Relaxed crystal structures

W3MoS4I4 (R3m), relaxed in r2SCAN:
{"group": "R3m", "cell": {"a": 7.375, "c": 18.169}, "sites": [["Mo", "3a", 0, 0, 0.5938], ["W", "9b", 0.1246, -0.1246, 0.4685], ["S", "3a", 0, 0, 0.3721], ["S", "9b", -0.1704, 0.1704, 0.5415], ["I", "3a", 0, 0, 0.8733], ["I", "9b", 0.1648, -0.1648, 0.7092]]}

Mo3S7I4 (R3), relaxed in r2SCAN:
{"group": "R3", "cell": {"a": 11.411, "c": 11.245}, "sites": [["Mo", "9b", 0.1347, 0.1404, 0], ["S", "3a", 0, 0, 0.1554], ["S", "9b", 0.2545, 0.0091, 0.0134], ["S", "9b", 0.1648, 0.0077, 0.8524], ["I", "3a", 0, 0, 0.6385], ["I", "9b", 0.2914, 0.3147, 0.1963]]}

AuMo3SeI5 (P-1), relaxed in r2SCAN:
{"group": "P-1", "cell": {"a": 11.101, "b": 12.275, "c": 6.955, "alpha": 88.9, "beta": 65.24, "gamma": 55.96}, "sites": [["Mo", "2i", 0.2226, 0.9112, 0.9346], ["Mo", "2i", 0.9464, 0.1689, 0.1122], ["Mo", "2i", 0.9515, 0.9756, 0.2809], ["Se", "2i", 0.1196, 0.0565, 0.3042], ["I", "2i", 0.2302, 0.1129, 0.7416], ["I", "2i", 0.2347, 0.6979, 0.1064], ["I", "2i", 0.6507, 0.2433, 0.4825], ["I", "2i", 0.5691, 0.7726, 0.8386], ["I", "2i", 0.8581, 0.429, 0.3129], ["Au", "1d", 0.5, 0, 0], ["Au", "1c", 0, 0.5, 0]]}

AuMo3SeI5 (P-1), no spin, relaxed in r2SCAN:
{"group": "P-1", "cell": {"a": 11.415, "b": 12.075, "c": 6.947, "alpha": 93.29, "beta": 81.78, "gamma": 128.48}, "sites": [["Mo", "2i", 0.1979, 0.0807, 0.0421], ["Mo", "2i", 0.0295, 0.1651, 0.0896], ["Mo", "2i", 0.9339, 0.9289, 0.2567], ["Se", "2i", 0.1623, 0.1756, 0.3648], ["I", "2i", 0.3135, 0.3385, 0.8585], ["I", "2i", 0.0984, 0.826, 0.2159], ["I", "2i", 0.7441, 1.0043, 0.317], ["I", "2i", 0.5056, 0.2092, 0.1172], ["I", "2i", 0.0815, 0.42, 0.2511], ["Au", "1d", 0.5, 0, 0], ["Au", "1c", 0, 0.5, 0]]}

AuMo3SeI5 (P-1), no spin, relaxed in r2SCAN:
{"group": "P-1", "cell": {"a": 11.258, "b": 11.558, "c": 6.946, "alpha": 81.17, "beta": 64.69, "gamma": 87.31}, "sites": [["Mo", "2i", 0.1546, 0.9262, -0.0076], ["Mo", "2i", 0.072, 0.1453, 0.9938], ["Mo", "2i", 0.9339, 0.979, 0.2993], ["Se", "2i", 0.1612, 0.0509, 0.261], ["I", "2i", 0.3123, 0.0986, 0.6576], ["I", "2i", 1.0091, 0.7438, 0.315], ["I", "2i", 0.8344, 0.2064, 0.3182], ["I", "2i", 0.3947, 0.8098, -0.0131], ["I", "2i", 0.1918, 0.3673, 0.989], ["Au", "1d", 0.5, 0, 0], ["Au", "1c", 0, 0.5, 0]]}

Mo3HSI3 (C2/m), relaxed in r2SCAN:
{"group": "C2/m", "cell": {"a": 10.928, "b": 10.926, "c": 6.834, "beta": 109.02}, "sites": [["Mo", "8j", 0.1199, 0.1218, 0.9826], ["Mo", "4i", 0.9332, 0, 0.7096], ["S", "4i", 0.1576, 0, 0.7067], ["I", "4i", 0.3218, 0, 0.2686], ["I", "8j", 0.9236, 0.2557, 0.7036], ["H", "4e", 0.25, 0.25, 0]]}

Au3Mo3Se7I7 (R3), relaxed in r2SCAN:
{"group": "R3", "cell": {"a": 11.461, "c": 21.726}, "sites": [["Mo", "9b", 0.0735, 0.1609, 0], ["Se", "3a", 0, 0, 0.0872], ["Se", "9b", 0.3021, 0.1641, 0.0135], ["Se", "9b", 0.1951, 0.1075, 0.9172], ["I", "3a", 0, 0, 0.8028], ["I", "9b", 0.1734, 0.3594, 0.1003], ["I", "9b", 0.1767, 0.4205, 0.9368], ["Au", "9b", 0.2185, 0.2308, 0.1856]]}

Mo3SI4 (C2/m), relaxed in r2SCAN:
{"group": "C2/m", "cell": {"a": 13.899, "b": 13.431, "c": 6.767, "beta": 116.77}, "sites": [["Mo", "4i", 0.059, 0, 0.3084], ["Mo", "8j", 0.0971, 0.0984, 0.0032], ["S", "4i", 0.127, 0, 0.7362], ["I", "4e", 0.25, 0.25, 0], ["I", "4i", 0.2711, 0, 0.3471], ["I", "8j", 0.0707, 0.2085, 0.3239]]}

Mo3SI4 (C2/m), no spin, relaxed in r2SCAN:
{"group": "C2/m", "cell": {"a": 13.899, "b": 13.432, "c": 6.767, "beta": 116.76}, "sites": [["Mo", "4i", 0.059, 0, 0.3084], ["Mo", "8j", 0.0971, 0.0984, 0.0031], ["S", "4i", 0.127, 0, 0.7362], ["I", "4e", 0.25, 0.25, 0], ["I", "4i", 0.2711, 0, 0.347], ["I", "8j", 0.0707, 0.2085, 0.3239]]}

MoSI (P-1), relaxed in r2SCAN:
{"group": "P-1", "cell": {"a": 6.887, "b": 7.238, "c": 7.208, "alpha": 74.63, "beta": 75.66, "gamma": 60.9}, "sites": [["Mo", "2i", 0.7367, 0.8308, 0.0075], ["Mo", "2i", 0.1862, 0.8137, 0.0067], ["S", "2i", 0.8687, 0.894, 0.2498], ["S", "2i", 0.3839, 0.8585, 0.2217], ["I", "2i", 0.8785, 0.3803, 0.2361], ["I", "2i", 0.3755, 0.3712, 0.2244]]}

MoSI (P21/m), relaxed in r2SCAN:
{"group": "P2_1/m", "cell": {"a": 5.079, "b": 3.611, "c": 8.924, "beta": 93.79}, "sites": [["Mo", "2e", 0.1742, 0.25, 0.0825], ["S", "2e", 0.7156, 0.25, 0.0813], ["I", "2e", 0.7678, 0.25, 0.6729]]}
